Relaxed surfaces of TaRh3 (Pm-3m)

Miller indices refer to the conventional cell with roughly a = 3.9 Å. A slab's termination, or an adsorbate's site, needn't be the most stable one. Unless it was free, the lattice is the bulk crystal's, which may come from another functional.

A (110) slab (24 Rh and 8 Ta atoms), relaxed in r2SCAN:
32
Lattice="5.4643 0 0 0 7.7276 0 0 0 25.8285" pbc="T T F"
Rh 1.334 5.796 7.599
Rh 4.13 5.796 7.599
Rh 2.732 0.015 8.889
Rh 2.732 3.849 8.889
Ta 0 3.976 8.921
Ta 0 7.615 8.921
Rh 1.351 1.932 10.109
Rh 4.114 1.932 10.109
Rh 1.372 5.796 10.216
Rh 4.092 5.796 10.216
Rh 0 0.015 11.54
Ta 2.732 0.066 11.532
Rh 0 3.849 11.54
Ta 2.732 3.798 11.532
Rh 1.349 1.932 12.922
Rh 4.115 1.932 12.922
Rh 1.383 5.796 12.906
Rh 4.081 5.796 12.906
Ta 0 3.93 14.297
Rh 2.732 3.878 14.288
Ta 0 7.662 14.297
Rh 2.732 7.713 14.288
Rh 1.36 1.932 15.612
Rh 4.104 1.932 15.612
Rh 1.381 5.796 15.719
Rh 4.083 5.796 15.719
Ta 2.732 0.112 16.908
Ta 2.732 3.751 16.908
Rh 0 3.878 16.939
Rh 0 7.713 16.939
Rh 1.398 1.932 18.229
Rh 4.066 1.932 18.229

A (110) slab with H2O added as an adsorbate (2 H, 1 O, 48 Rh and 16 Ta atoms), relaxed in r2SCAN with the first 36 atoms held:
67
Lattice="5.4643 7.7276 0 -5.4643 7.7276 0 0 0 25.8285" pbc="T T F"
Rh -1.334 5.796 6.349
Rh 1.334 5.796 6.349
Rh -1.334 13.523 6.349
Rh 1.334 13.523 6.349
Rh -2.732 7.742 7.639
Rh 2.732 7.742 7.639
Rh -2.732 11.577 7.639
Rh 2.732 11.577 7.639
Ta 0 3.976 7.671
Ta 0 7.615 7.671
Ta 0 11.704 7.671
Ta 0 15.343 7.671
Rh -1.351 1.932 8.859
Rh 1.351 1.932 8.859
Rh -1.351 9.66 8.859
Rh 1.351 9.66 8.859
Rh -4.092 5.796 8.966
Rh -1.372 5.796 8.966
Rh 1.372 5.796 8.966
Rh 4.092 5.796 8.966
Rh 0 0.015 10.29
Rh 0 3.849 10.29
Rh 0 7.742 10.29
Ta -2.732 7.794 10.282
Ta 2.732 7.794 10.282
Ta -2.732 11.525 10.282
Ta 2.732 11.525 10.282
Rh 0 11.577 10.29
Rh -1.349 1.932 11.672
Rh 1.349 1.932 11.672
Rh -4.081 5.796 11.656
Rh -1.383 5.796 11.656
Rh 1.383 5.796 11.656
Rh 4.081 5.796 11.656
Rh -1.349 9.66 11.672
Rh 1.349 9.66 11.672
Rh -2.732 3.878 13.036
Rh 2.732 3.88 13.023
Rh -2.732 7.713 13.037
Ta 0.007 7.667 13.043
Ta -0.007 15.394 13.043
Ta -0.001 3.93 13.05
Rh 2.732 7.719 13.056
Ta 0.001 11.657 13.05
Rh 1.355 1.928 14.355
Rh -1.355 9.656 14.355
Rh 1.365 9.652 14.37
Rh 4.099 9.652 14.37
Rh -4.085 5.801 14.464
Rh -1.379 5.801 14.464
Rh 1.379 5.797 14.462
Rh 4.086 5.797 14.462
Ta -2.732 11.461 15.624
Ta 2.732 11.496 15.645
Rh 0.005 3.885 15.692
Rh -0.007 7.714 15.684
Ta -2.732 7.843 15.66
Ta 2.732 7.833 15.74
Rh -0.005 11.612 15.692
Rh 0.007 15.442 15.684
Rh -1.386 1.985 16.99
Rh -4.064 9.671 16.978
Rh -1.401 9.671 16.978
Rh 1.386 9.713 16.99
H 1.957 6.117 17.666
H 3.507 6.117 17.666
O 2.732 6.705 17.735

A (110) slab with H2O added as an adsorbate (2 H, 1 O, 48 Rh and 16 Ta atoms), relaxed in r2SCAN with the first 36 atoms held:
67
Lattice="5.4643 7.7276 0 -5.4643 7.7276 0 0 0 25.8285" pbc="T T F"
Rh -1.334 5.796 6.349
Rh 1.334 5.796 6.349
Rh -1.334 13.523 6.349
Rh 1.334 13.523 6.349
Rh -2.732 7.742 7.639
Rh 2.732 7.742 7.639
Rh -2.732 11.577 7.639
Rh 2.732 11.577 7.639
Ta 0 3.976 7.671
Ta 0 7.615 7.671
Ta 0 11.704 7.671
Ta 0 15.343 7.671
Rh -1.351 1.932 8.859
Rh 1.351 1.932 8.859
Rh -1.351 9.66 8.859
Rh 1.351 9.66 8.859
Rh -4.092 5.796 8.966
Rh -1.372 5.796 8.966
Rh 1.372 5.796 8.966
Rh 4.092 5.796 8.966
Rh 0 0.015 10.29
Rh 0 3.849 10.29
Rh 0 7.742 10.29
Ta -2.732 7.794 10.282
Ta 2.732 7.794 10.282
Ta -2.732 11.525 10.282
Ta 2.732 11.525 10.282
Rh 0 11.577 10.29
Rh -1.349 1.932 11.672
Rh 1.349 1.932 11.672
Rh -4.081 5.796 11.656
Rh -1.383 5.796 11.656
Rh 1.383 5.796 11.656
Rh 4.081 5.796 11.656
Rh -1.349 9.66 11.672
Rh 1.349 9.66 11.672
Rh -2.733 3.88 13.037
Ta -0.002 3.932 13.047
Rh 2.73 3.877 13.041
Rh -2.733 7.714 13.04
Ta -0.002 7.665 13.049
Rh 2.732 7.712 13.037
Ta -0.001 15.387 13.048
Ta -0.003 11.654 13.052
Rh -1.36 1.932 14.356
Rh 1.353 1.933 14.358
Rh -1.369 9.662 14.373
Rh 1.357 9.66 14.362
Rh -4.086 5.798 14.47
Rh -1.385 5.799 14.468
Rh 1.378 5.794 14.468
Rh 4.078 5.792 14.47
Rh -0.006 3.884 15.692
Rh 0.003 7.71 15.685
Ta 2.73 7.838 15.655
Ta -2.733 7.852 15.662
Ta -2.732 11.467 15.666
Ta 2.732 11.482 15.652
Rh -0.001 11.603 15.684
Rh -0.005 15.436 15.693
Rh 1.369 1.934 16.978
Rh -1.402 9.641 17.012
Rh 1.407 9.659 16.975
Rh 4.065 9.661 16.978
H -0.706 8.485 19.312
O -1.235 9.291 19.259
H -2.14 9.013 19.452

A (110) slab with NH3 added as an adsorbate (3 H, 1 N, 48 Rh and 16 Ta atoms), relaxed in r2SCAN with the first 36 atoms held:
68
Lattice="5.4643 7.7276 0 -5.4643 7.7276 0 0 0 25.8285" pbc="T T F"
Rh -1.334 5.796 6.349
Rh 1.334 5.796 6.349
Rh -1.334 13.523 6.349
Rh 1.334 13.523 6.349
Rh -2.732 7.742 7.639
Rh 2.732 7.742 7.639
Rh -2.732 11.577 7.639
Rh 2.732 11.577 7.639
Ta 0 3.976 7.671
Ta 0 7.615 7.671
Ta 0 11.704 7.671
Ta 0 15.343 7.671
Rh -1.351 1.932 8.859
Rh 1.351 1.932 8.859
Rh -1.351 9.66 8.859
Rh 1.351 9.66 8.859
Rh -4.092 5.796 8.966
Rh -1.372 5.796 8.966
Rh 1.372 5.796 8.966
Rh 4.092 5.796 8.966
Rh 0 0.015 10.29
Rh 0 3.849 10.29
Rh 0 7.742 10.29
Ta -2.732 7.794 10.282
Ta 2.732 7.794 10.282
Ta -2.732 11.525 10.282
Ta 2.732 11.525 10.282
Rh 0 11.577 10.29
Rh -1.349 1.932 11.672
Rh 1.349 1.932 11.672
Rh -4.081 5.796 11.656
Rh -1.383 5.796 11.656
Rh 1.383 5.796 11.656
Rh 4.081 5.796 11.656
Rh -1.349 9.66 11.672
Rh 1.349 9.66 11.672
Rh -2.733 3.881 13.035
Ta -0.001 3.933 13.047
Rh 2.731 3.876 13.04
Rh -2.734 7.715 13.04
Rh 2.732 7.711 13.035
Ta -0.001 15.386 13.047
Ta -0.003 7.665 13.053
Ta -0.003 11.655 13.053
Rh -1.361 1.932 14.352
Rh 1.353 1.932 14.357
Rh -1.369 9.66 14.368
Rh 1.356 9.66 14.357
Rh -4.086 5.798 14.47
Rh -1.387 5.8 14.469
Rh 1.378 5.794 14.47
Rh 4.078 5.791 14.469
Rh -0.006 3.883 15.692
Rh 0.001 7.716 15.686
Ta 2.732 7.838 15.651
Ta -2.73 7.857 15.664
Ta -2.73 11.462 15.664
Ta 2.732 11.481 15.651
Rh 0.001 11.603 15.686
Rh -0.006 15.436 15.692
Rh 1.367 1.932 16.981
Rh -1.404 9.66 17.028
Rh 1.407 9.66 16.974
Rh 4.063 9.66 16.977
N -1.252 9.66 19.203
H -0.751 8.838 19.523
H -0.751 10.481 19.523
H -2.172 9.66 19.626

A (110) slab with NH3 added as an adsorbate (3 H, 1 N, 48 Rh and 16 Ta atoms), relaxed in r2SCAN with the first 36 atoms held:
68
Lattice="5.4643 7.7276 0 -5.4643 7.7276 0 0 0 25.8285" pbc="T T F"
Rh -1.334 5.796 6.349
Rh 1.334 5.796 6.349
Rh -1.334 13.523 6.349
Rh 1.334 13.523 6.349
Rh -2.732 7.742 7.639
Rh 2.732 7.742 7.639
Rh -2.732 11.577 7.639
Rh 2.732 11.577 7.639
Ta 0 3.976 7.671
Ta 0 7.615 7.671
Ta 0 11.704 7.671
Ta 0 15.343 7.671
Rh -1.351 1.932 8.859
Rh 1.351 1.932 8.859
Rh -1.351 9.66 8.859
Rh 1.351 9.66 8.859
Rh -4.092 5.796 8.966
Rh -1.372 5.796 8.966
Rh 1.372 5.796 8.966
Rh 4.092 5.796 8.966
Rh 0 0.015 10.29
Rh 0 3.849 10.29
Rh 0 7.742 10.29
Ta -2.732 7.794 10.282
Ta 2.732 7.794 10.282
Ta -2.732 11.525 10.282
Ta 2.732 11.525 10.282
Rh 0 11.577 10.29
Rh -1.349 1.932 11.672
Rh 1.349 1.932 11.672
Rh -4.081 5.796 11.656
Rh -1.383 5.796 11.656
Rh 1.383 5.796 11.656
Rh 4.081 5.796 11.656
Rh -1.349 9.66 11.672
Rh 1.349 9.66 11.672
Rh -2.732 3.878 13.037
Ta 0.007 3.923 13.04
Rh 2.732 3.873 13.049
Rh -2.732 7.715 13.035
Ta -0.002 7.664 13.048
Rh 2.732 7.711 13.023
Ta -0.007 11.65 13.04
Ta 0.002 15.392 13.048
Rh -1.356 1.934 14.356
Rh 1.368 1.944 14.373
Rh -1.368 9.672 14.373
Rh 1.356 9.662 14.356
Rh -4.085 5.789 14.464
Rh -1.38 5.789 14.463
Rh 1.379 5.792 14.46
Rh 4.085 5.792 14.459
Ta -2.732 7.819 15.641
Ta 2.732 7.85 15.624
Rh -0.007 3.876 15.683
Rh 0.005 7.706 15.687
Ta 2.732 11.476 15.66
Rh 0.007 11.603 15.683
Rh -0.005 15.433 15.687
Ta -2.732 11.512 15.761
Rh -4.082 9.596 16.989
Rh -1.383 9.596 16.99
Rh 1.4 9.645 16.978
Rh 4.064 9.644 16.978
N 2.728 4.862 17.806
H 3.557 5.449 17.878
H 1.909 5.464 17.862
H 2.715 4.215 18.589
